Relaxed structures: I-4 Cu2ZnSnS4(001) on I-42m Cu2ZnGeSe4(001)

2 cells of Cu2ZnSnS4(001) on 2 of Cu2ZnGeSe4(001), with [110] along [110]; the film is strained by +3.1% and +3.1% in the plane and −4.3% along its normal. The learned potential PET-MAD placed the film on the substrate, for up to three pairs of terminations. DFT then relaxed up to 6 Å on each side of the interface, with the rest of the substrate held and the rest of the film rigid, and the same atoms of each slab alone.

The interface (36 Cu, 8 Ge, 40 S, 32 Se, 10 Sn and 18 Zn atoms), relaxed in r2SCAN+rVV10:
144
Lattice="5.5615 5.5615 0 -5.5615 5.5615 0 0 0 60.48" pbc="T T F"
Cu -2.785 5.577 7.068
Cu 2.776 5.577 7.068
Se -1.16 1.509 7.257
Se 1.171 4.062 7.257
Se -1.16 7.07 7.257
Se 1.171 9.623 7.257
Zn 2.779 2.779 8.669
Ge -0.001 5.56 8.729
Ge 5.56 5.56 8.729
Zn 2.779 8.341 8.669
Se -1.377 4.201 10.167
Se 4.185 4.201 10.167
Se -4.187 6.922 10.167
Se 1.375 6.922 10.167
Cu 0 2.781 11.508
Cu -2.781 5.562 11.508
Cu 2.781 5.562 11.508
Cu 0 8.342 11.508
Se -1.417 1.417 12.853
Se -4.144 4.144 12.853
Se 1.417 4.144 12.853
Se -1.417 6.979 12.853
Zn 0 0 14.292
Ge -2.781 2.781 14.292
Ge 2.781 2.781 14.292
Zn 0 5.562 14.292
Se 1.417 1.417 15.732
Se -1.417 4.144 15.732
Se 4.144 4.144 15.732
Se 1.417 6.979 15.732
Cu 0 2.781 17.077
Cu -2.781 5.562 17.077
Cu 2.781 5.562 17.077
Cu 0 8.342 17.077
Se -1.364 1.364 18.421
Se -4.198 4.198 18.421
Se 1.363 4.198 18.421
Se -1.364 6.925 18.421
Ge 0 0 19.861
Zn -2.781 2.781 19.861
Zn 2.781 2.781 19.861
Ge 0 5.562 19.861
Se 1.363 1.364 21.3
Se -1.363 4.198 21.3
Se 4.198 4.198 21.3
Se 1.363 6.925 21.3
Cu 0 2.78 22.638
Cu -2.782 5.56 22.643
Cu 2.78 5.561 22.642
Cu -0.001 8.341 22.65
Se -1.409 1.41 23.974
Se -4.135 4.138 23.99
Se 1.405 4.152 23.975
Se -1.43 6.985 23.99
Ge 2.791 2.82 25.434
Zn 0.018 5.587 25.419
Ge 2.764 8.301 25.434
Zn -0.026 11.095 25.418
Se -1.456 4.193 26.847
Se -4.114 6.928 26.847
Se 1.398 6.973 26.887
Se -1.405 9.709 26.887
Zn -0.004 2.779 28.256
Cu 2.777 5.559 28.272
Cu -0.005 8.34 28.303
Cu -2.787 5.56 28.375
S -1.439 7.016 29.441
S 1.429 9.665 29.442
S 1.444 4.14 29.468
S 4.109 6.979 29.467
Cu -2.791 2.794 30.787
Sn -0.036 5.587 30.813
Cu -2.779 8.324 30.788
Sn 0.026 11.094 30.814
S 1.429 1.472 32.145
S -1.44 4.086 32.145
S 1.435 7.029 32.133
S -1.445 9.653 32.133
Cu -0.004 2.78 33.389
Zn -2.786 5.56 33.386
Zn 2.776 5.56 33.383
Cu -0.004 8.341 33.379
S -1.323 1.351 34.631
S 1.312 4.209 34.632
S -1.323 6.913 34.631
S 1.312 9.771 34.632
Sn 2.775 2.781 35.971
Cu -0.003 5.563 35.968
Cu 5.559 5.563 35.968
Sn 2.775 8.342 35.971
S -1.351 4.243 37.303
S 4.21 4.243 37.303
S -4.214 6.876 37.306
S 1.348 6.876 37.306
Zn -0.005 2.778 38.546
Cu -2.782 5.558 38.547
Cu 2.779 5.558 38.547
Zn -0.005 8.34 38.546
S -4.104 4.132 39.784
S 1.458 4.132 39.784
S -1.469 6.99 39.786
S 4.093 6.99 39.786
Cu 2.778 2.782 41.122
Sn -0.005 5.562 41.124
Sn 5.556 5.561 41.124
Cu 2.778 8.344 41.122
S 1.429 1.462 42.457
S -1.433 4.095 42.459
S 1.429 7.024 42.457
S -1.433 9.657 42.459
Cu -0.001 2.777 43.7
Zn -2.785 5.559 43.699
Zn 2.776 5.559 43.699
Cu -0.001 8.339 43.7
S -1.323 1.351 44.938
S 1.312 4.209 44.939
S -1.323 6.913 44.938
S 1.312 9.771 44.939
Sn 2.775 2.781 46.278
Cu -0.003 5.563 46.276
Cu 5.559 5.563 46.276
Sn 2.775 8.342 46.278
S -1.351 4.243 47.61
S 4.21 4.243 47.61
S -4.214 6.876 47.613
S 1.348 6.876 47.613
Zn -0.001 2.782 48.844
Cu -2.779 5.56 48.836
Cu 2.779 5.556 48.865
Zn -0.004 8.339 48.866
S -4.076 4.125 50.084
S 1.426 4.158 50.101
S -1.486 6.994 50.095
S 4.134 6.96 50.095
Cu 2.564 2.615 51.416
Cu -2.577 2.937 51.406
Sn -5.297 5.766 51.445
Sn -0.271 5.345 51.453
S 1.399 7.041 52.575
S -1.407 9.638 52.578
S -1.487 4.103 52.973
S -4.095 7.01 52.979
Zn 2.805 5.587 53.258
Cu 0.021 8.364 53.441

The strained slab of I-4 Cu2ZnSnS4(001) alone (20 Cu, 40 S, 10 Sn and 10 Zn atoms), relaxed in r2SCAN+rVV10:
80
Lattice="5.5615 5.5615 0 -5.5615 5.5615 0 0 0 38.4" pbc="T T F"
Cu -2.786 5.569 7.12
S -1.362 7.145 7.168
S 1.36 9.546 7.171
Zn 0.023 2.772 7.29
S 1.508 4.317 7.271
S 4.064 6.822 7.274
Cu -2.706 2.875 8.566
Sn 0.015 5.78 8.611
Cu -2.867 8.244 8.562
Sn -0.025 10.902 8.613
S 1.338 1.391 9.943
S -1.347 4.17 9.941
S 1.51 7.118 9.991
S -1.521 9.567 9.992
Cu -0.004 2.781 11.204
Zn -2.785 5.561 11.199
Zn 2.774 5.562 11.21
Cu -0.005 8.343 11.22
S -1.325 1.354 12.453
S 1.31 4.212 12.455
S -1.325 6.915 12.453
S 1.31 9.773 12.455
Cu -0.005 0.004 13.791
Sn 2.774 2.783 13.794
Cu -0.005 5.565 13.791
Sn 2.774 8.345 13.794
S -1.353 4.245 15.126
S 4.208 4.245 15.126
S -4.216 6.879 15.129
S 1.346 6.878 15.129
Zn -0.007 2.781 16.369
Cu -2.784 5.56 16.369
Cu 2.778 5.56 16.369
Zn -0.007 8.342 16.369
S -4.105 4.134 17.607
S 1.456 4.134 17.607
S -1.47 6.992 17.608
S 4.091 6.992 17.608
Cu -2.786 2.785 18.945
Cu 2.776 2.785 18.945
Sn -0.007 5.564 18.947
Sn 5.554 5.564 18.947
S 1.427 1.465 20.28
S -1.435 4.098 20.282
S 1.427 7.026 20.28
S -1.435 9.659 20.282
Cu -0.003 2.78 21.523
Zn -2.787 5.562 21.522
Zn 2.774 5.562 21.522
Cu -0.003 8.341 21.523
S -1.325 1.354 22.76
S 1.31 4.212 22.762
S -1.325 6.915 22.76
S 1.31 9.773 22.762
Cu -0.005 0.004 24.098
Sn 2.774 2.783 24.101
Cu -0.005 5.565 24.098
Sn 2.774 8.345 24.101
S -1.353 4.245 25.433
S 4.208 4.245 25.433
S -4.216 6.879 25.436
S 1.346 6.878 25.436
Zn -0.003 2.784 26.667
Cu -2.781 5.562 26.659
Cu 2.777 5.559 26.687
Zn -0.005 8.341 26.688
S -4.078 4.127 27.906
S 1.425 4.161 27.924
S -1.488 6.997 27.917
S 4.132 6.962 27.918
Cu 2.562 2.617 29.239
Cu -2.578 2.939 29.228
Sn -0.273 5.348 29.276
Sn -5.299 5.769 29.267
S 1.397 7.043 30.398
S -1.408 9.64 30.401
S -1.489 4.106 30.795
S -4.097 7.013 30.801
Zn 2.803 5.589 31.081
Cu 0.019 8.367 31.264

The interface (36 Cu, 8 Ge, 40 S, 32 Se, 10 Sn and 18 Zn atoms), relaxed in r2SCAN+rVV10:
144
Lattice="5.5615 5.5615 0 -5.5615 5.5615 0 0 0 60.48" pbc="T T F"
Cu -2.785 5.577 6.618
Cu 2.776 5.577 6.618
Se -1.16 1.509 6.807
Se 1.171 4.062 6.808
Se -1.16 7.07 6.807
Se 1.171 9.623 6.808
Zn 2.779 2.779 8.219
Zn 2.779 8.341 8.219
Ge -0.001 5.56 8.279
Ge 5.56 5.56 8.279
Se -1.377 4.201 9.717
Se 4.185 4.201 9.717
Se -4.187 6.922 9.717
Se 1.375 6.922 9.717
Cu 0 2.781 11.059
Cu -2.781 5.562 11.059
Cu 2.781 5.562 11.059
Cu 0 8.342 11.059
Se -1.417 1.417 12.403
Se -4.144 4.144 12.403
Se 1.417 4.144 12.403
Se -1.417 6.979 12.403
Zn 0 0 13.843
Ge -2.781 2.781 13.843
Ge 2.781 2.781 13.843
Zn 0 5.562 13.843
Se 1.417 1.417 15.282
Se -1.417 4.144 15.282
Se 4.144 4.144 15.282
Se 1.417 6.979 15.282
Cu 0 2.781 16.627
Cu -2.781 5.562 16.627
Cu 2.781 5.562 16.627
Cu 0 8.342 16.627
Se -1.364 1.364 17.971
Se -4.198 4.198 17.971
Se 1.363 4.198 17.971
Se -1.364 6.925 17.971
Ge 0 0 19.411
Zn -2.781 2.781 19.411
Zn 2.781 2.781 19.411
Ge 0 5.562 19.411
Se 1.363 1.364 20.85
Se -1.363 4.198 20.85
Se 4.198 4.198 20.85
Se 1.363 6.925 20.85
Cu 0.005 2.791 22.203
Cu -2.791 5.563 22.197
Cu 2.78 5.562 22.204
Cu -0.013 8.335 22.197
Se -1.384 1.388 23.525
Se 1.468 4.095 23.546
Se -1.387 6.935 23.534
Se 1.388 9.714 23.519
Ge -2.752 2.792 24.927
Zn 0.038 5.489 24.98
Ge -2.739 8.274 25.033
Zn -5.525 5.547 25.068
Se -1.62 4.292 26.344
Se 4.033 4.217 26.441
Se 1.395 7.023 26.38
Se 1.235 1.62 26.458
Cu -0.301 8.235 27.662
Cu -1.079 3.352 28.511
Sn 1.016 5.118 28.501
Cu -3.967 6.071 28.565
S -2.781 4.5 29.521
S -0.001 1.725 29.579
S 0.015 7.224 29.608
S 2.947 4.369 29.79
Zn 1.46 8.629 30.749
Cu -1.41 5.807 30.761
Cu 4.224 5.94 30.817
Zn 1.476 2.969 30.892
S -0.04 4.388 32.097
S -2.606 7.225 32.143
S 2.915 7.315 32.099
S -0.013 9.969 32.069
Cu -1.331 3.055 33.445
Sn -4.111 5.803 33.419
Sn 1.454 5.82 33.391
Cu -1.3 8.631 33.44
S 0.031 1.726 34.768
S -2.668 4.359 34.771
S 2.893 4.359 34.771
S 0.031 7.288 34.768
Cu 1.461 3.041 36.012
Zn -1.316 5.823 36.011
Zn 4.246 5.823 36.011
Cu 1.461 8.603 36.012
S -2.779 7.177 37.249
S 2.783 7.177 37.249
S 0.148 4.473 37.251
S 0.148 10.035 37.251
Sn -1.315 3.045 38.589
Cu -4.098 5.827 38.587
Cu 1.463 5.827 38.587
Sn -1.315 8.606 38.589
S 0.112 1.579 39.924
S -2.75 4.507 39.922
S 2.812 4.507 39.922
S 0.112 7.14 39.924
Zn 1.465 3.042 41.164
Cu -1.319 5.822 41.165
Cu 4.242 5.822 41.165
Zn 1.465 8.604 41.164
S 0.002 4.396 42.403
S -2.633 7.254 42.404
S 2.929 7.254 42.404
S 0.002 9.958 42.403
Cu -1.318 3.046 43.74
Sn -4.096 5.826 43.743
Sn 1.465 5.826 43.743
Cu -1.318 8.608 43.74
S 0.031 1.726 45.075
S -2.668 4.359 45.078
S 2.893 4.359 45.078
S 0.031 7.288 45.075
Cu 1.461 3.041 46.319
Zn -1.316 5.823 46.318
Zn 4.246 5.823 46.318
Cu 1.461 8.603 46.319
S 0.148 4.473 47.558
S -2.779 7.177 47.556
S 2.783 7.177 47.556
S 0.148 10.035 47.558
Sn -1.319 3.046 48.936
Cu -4.093 5.82 48.892
Cu 1.432 5.862 48.906
Sn -1.301 8.594 48.963
S 0.168 1.613 50.187
S -2.793 4.488 50.219
S 2.836 4.577 50.193
S 0.099 7.106 50.289
Cu 4.264 5.864 51.516
Zn 1.537 3.174 51.572
Cu -1.362 5.738 51.579
Zn 1.502 8.574 51.67
S -2.737 7.176 52.674
S -0.03 9.936 52.702
S 0.13 4.53 52.765
S 2.779 7.054 52.784
Cu -1.171 2.864 52.985
Sn 0.753 0.867 53.837

The strained slab of I-4 Cu2ZnSnS4(001) alone (20 Cu, 40 S, 10 Sn and 10 Zn atoms), relaxed in r2SCAN+rVV10:
80
Lattice="5.5615 5.5615 0 -5.5615 5.5615 0 0 0 38.4" pbc="T T F"
Sn 0.515 5.225 6.569
Cu -4.122 5.855 7.459
S -2.625 4.373 7.582
S -0.169 7.354 7.627
S -0.092 1.723 7.696
S 2.627 4.512 7.747
Zn 1.447 8.585 8.677
Cu -1.391 5.838 8.808
Cu 4.085 5.88 8.767
Zn 1.375 2.99 8.888
S 2.825 7.289 10.148
S -0.118 9.942 10.069
S -0.146 4.385 10.19
S -2.697 7.259 10.191
Sn -4.23 5.819 11.416
Sn 1.344 5.835 11.426
Cu -1.451 3.048 11.493
Cu -1.389 8.657 11.47
S -0.087 1.737 12.808
S -2.787 4.37 12.81
S 2.775 4.37 12.81
S -0.087 7.298 12.808
Cu 1.343 3.052 14.051
Zn -1.434 5.834 14.05
Zn 4.127 5.834 14.05
Cu 1.343 8.613 14.051
S 0.03 4.484 15.29
S -2.897 7.187 15.289
S 2.665 7.187 15.289
S 0.03 10.045 15.29
Sn -1.434 3.055 16.629
Cu -4.217 5.837 16.626
Cu 1.345 5.837 16.626
Sn -1.434 8.617 16.629
S -0.006 1.589 17.964
S -2.868 4.518 17.961
S 2.693 4.518 17.961
S -0.006 7.151 17.964
Zn 1.347 3.053 19.204
Cu -1.438 5.833 19.204
Cu 4.124 5.833 19.204
Zn 1.347 8.614 19.204
S -0.116 4.407 20.442
S -2.751 7.265 20.444
S 2.81 7.264 20.444
S -0.116 9.968 20.442
Cu -1.436 3.057 21.78
Sn -4.214 5.836 21.782
Sn 1.347 5.836 21.782
Cu -1.436 8.618 21.78
S -0.087 1.737 23.115
S -2.787 4.37 23.117
S 2.775 4.37 23.117
S -0.087 7.298 23.115
Cu 1.343 3.052 24.358
Zn -1.434 5.834 24.357
Zn 4.127 5.834 24.357
Cu 1.343 8.613 24.358
S 0.03 4.484 25.597
S -2.897 7.187 25.596
S 2.665 7.187 25.596
S 0.03 10.045 25.597
Cu -4.211 5.831 26.931
Cu 1.314 5.872 26.945
Sn -1.437 3.057 26.976
Sn -1.419 8.604 27.003
S 0.05 1.624 28.226
S 2.717 4.587 28.233
S -2.911 4.499 28.259
S -0.019 7.116 28.329
Zn 1.419 3.184 29.612
Cu -1.48 5.748 29.618
Cu 4.146 5.874 29.555
Zn 1.383 8.585 29.709
S -2.855 7.187 30.714
S -0.148 9.947 30.741
S 0.012 4.54 30.804
S 2.661 7.064 30.824
Cu -1.289 2.875 31.024
Sn 0.635 0.877 31.876
